Relaxed structures from a DFT study of the aqueous cleavage of the Si-O bond of SiF3-OSiH3 (a cluster model of SiO2) by H2F3⁻; 3 further explicit waters

They can include metastable forms and fragments. Learned potentials proposed many of the starting structures.

The reactants' complex (6 F, 11 H, 4 O and 2 Si atoms, charge -1, singlet), relaxed in B3LYP-D4 in a continuum of water:
23
pbc="F F F"
F 1.082 0.636 -0.873
Si 1.959 -0.658 -0.61
F 1.224 -1.939 -1.187
F 3.215 -0.468 -1.575
O 2.512 -0.809 0.863
Si 2.269 -1.203 2.463
F -0.285 -0.959 0.926
F -1.422 2.303 -2.589
F -1.972 -1.111 -0.607
O -0.634 1.659 1.55
O -1.096 -0.489 -3.179
O -2.398 1.563 -0.517
H 3.618 -1.255 3.067
H 1.621 -2.527 2.558
H 1.463 -0.154 3.118
H -1.83 2.015 -1.687
H -1.128 -1.063 0.162
H -0.448 0.699 1.44
H -1.049 1.738 2.422
H -1.382 -0.781 -2.29
H -1.134 0.483 -3.123
H -1.791 1.74 0.25
H -2.396 0.58 -0.583

The products' complex (6 F, 11 H, 4 O and 2 Si atoms, charge -1, singlet), relaxed in B3LYP-D4 in a continuum of water:
23
pbc="F F F"
F -3.008 2.423 -1.108
Si -2.563 0.874 -0.637
F -3.986 0.242 -1.266
F -3.167 1.074 0.908
O 1.899 -0.767 1.277
Si 3.516 -0.893 1.611
F -2.04 -0.721 -0.262
F -1.016 1.44 -0.22
F 0.6 -0.183 -2.588
O 0.417 -1.607 -0.732
O -1.824 0.633 -2.39
O 0.376 1.221 2.088
H 3.74 -1.103 3.064
H 4.247 0.328 1.186
H 4.006 -2.065 0.851
H 0.574 -0.889 -1.683
H -0.501 -1.386 -0.439
H 1.022 -1.315 0.013
H -0.863 0.346 -2.481
H 1.352 -0.01 1.649
H -2.353 0.053 -2.964
H -0.216 0.973 2.815
H -0.21 1.332 1.307

An intermediate (6 F, 11 H, 4 O and 2 Si atoms, charge -1, singlet), relaxed in B3LYP-D4 in a continuum of water:
23
pbc="F F F"
F -1.237 -1.662 -2.638
Si 0.063 -1.686 -1.556
F -0.935 -2.323 -0.41
F 1.355 -1.846 -0.449
O 0.269 -0.057 -1.614
Si -0.453 1.199 -2.409
F 0.863 -2.691 -2.564
F -1.562 1.59 0.953
F 0.414 -0.968 3.319
O -1.738 -0.679 1.751
O 1.94 -0.253 1.647
O 1.098 2.227 1.112
H -0.226 1.08 -3.87
H 0.186 2.441 -1.917
H -1.908 1.25 -2.142
H 1.394 2.574 0.257
H -0.996 -0.825 2.387
H -1.573 -1.307 1.022
H -1.637 0.619 1.278
H 1.118 -0.65 2.581
H 1.758 -0.801 0.851
H 0.132 2.087 1.01
H 1.676 0.681 1.403

An intermediate (6 F, 11 H, 4 O and 2 Si atoms, charge -1, singlet), relaxed in B3LYP-D4 in a continuum of water:
23
pbc="F F F"
F -2.537 -1.166 -0.858
Si -1.234 -1.18 0.235
F -1.966 -2.425 1.117
F 0.078 -1.142 1.302
O -0.482 0.157 -0.71
Si -1.219 1.101 -1.848
F -0.398 -2.335 -0.734
F -2.039 -0.001 1.219
F 1.883 1.533 1.965
O 1.949 0.387 -0.396
O 2.319 -2.163 -0.547
O -0.47 1.826 2.334
H -1.525 0.353 -3.092
H -0.248 2.175 -2.18
H -2.46 1.727 -1.333
H -0.765 2.676 1.971
H 2.069 0.757 0.519
H 0.88 0.321 -0.538
H 2.25 -0.587 -0.414
H 1.358 -2.354 -0.644
H 2.726 -2.449 -1.379
H -1.032 1.135 1.898
H 0.861 1.654 2.113

An intermediate (6 F, 11 H, 4 O and 2 Si atoms, charge -1, singlet), relaxed in B3LYP-D4 in a continuum of water:
23
pbc="F F F"
F 2.39 -0.104 2.133
Si 1.903 -0.025 0.521
F 2.53 -1.57 0.229
F 1.109 1.447 0.833
O 0.315 -0.903 0.991
Si 0.105 -2.576 1.007
F 3.322 0.743 0.061
F -1.683 0.3 1.559
F 1.322 0.033 -1.093
O -1.094 -0.649 -2.054
O -2.229 1.18 -0.637
O -0.378 2.975 -0.822
H 1.024 -3.204 1.978
H -1.295 -2.769 1.448
H 0.284 -3.144 -0.343
H -0.547 -0.323 1.262
H -0.562 3.821 -0.384
H -1.863 0.457 -1.261
H -0.169 -0.467 -1.773
H -2.051 0.813 0.335
H -1.582 1.963 -0.742
H -1.11 -0.507 -3.013
H 0.258 2.507 -0.235
